Relaxed structures: CaMg2Hg3O6

In CaMg2Hg3O6, every Ca atom was replaced by Cu, Zn, Cd or Ba. Each began in the structure of CaMg2Hg3O6, and the atoms and the lattice relaxed within its symmetry.

Mg2CuHg3O6 (C2/m), spin-polarized, relaxed in r2SCAN:
{"group": "C2/m", "cell": {"a": 5.645, "b": 9.389, "c": 6.289, "beta": 106.72}, "sites": [["Cu", "2a", 0, 0, 0], ["Hg", "2d", 0, 0.5, 0.5], ["Hg", "4h", 0, 0.1631, 0.5], ["Mg", "4g", 0, 0.3342, 0], ["O", "4i", 0.0862, 0.5, 0.824], ["O", "8j", 0.1031, 0.1627, 0.8315]]}

Mg2ZnHg3O6 (C2/m), relaxed in r2SCAN:
{"group": "C2/m", "cell": {"a": 5.544, "b": 9.601, "c": 6.305, "beta": 107.07}, "sites": [["Hg", "2d", 0, 0.5, 0.5], ["Hg", "4h", 0, 0.1669, 0.5], ["Mg", "4g", 0, 0.3333, 0], ["O", "4i", 0.1068, 0.5, 0.8283], ["O", "8j", 0.1106, 0.1676, 0.8283], ["Zn", "2a", 0, 0, 0]]}

Mg2CdHg3O6 (C2/m), relaxed in r2SCAN:
{"group": "C2/m", "cell": {"a": 5.711, "b": 9.896, "c": 6.368, "beta": 107.46}, "sites": [["Cd", "2a", 0, 0, 0], ["Hg", "2d", 0, 0.5, 0.5], ["Hg", "4h", 0, 0.1743, 0.5], ["Mg", "4g", 0, 0.3335, 0], ["O", "4i", 0.0809, 0.5, 0.8241], ["O", "8j", 0.1213, 0.179, 0.8249]]}

BaMg2Hg3O6 (C2/m), relaxed in r2SCAN:
{"group": "C2/m", "cell": {"a": 6.002, "b": 10.46, "c": 6.369, "beta": 105.88}, "sites": [["Ba", "2a", 0, 0, 0], ["Hg", "2d", 0, 0.5, 0.5], ["Hg", "4h", 0, 0.1933, 0.5], ["Mg", "4g", 0, 0.3335, 0], ["O", "4i", 0.046, 0.5, 0.8188], ["O", "8j", 0.1456, 0.2002, 0.8182]]}
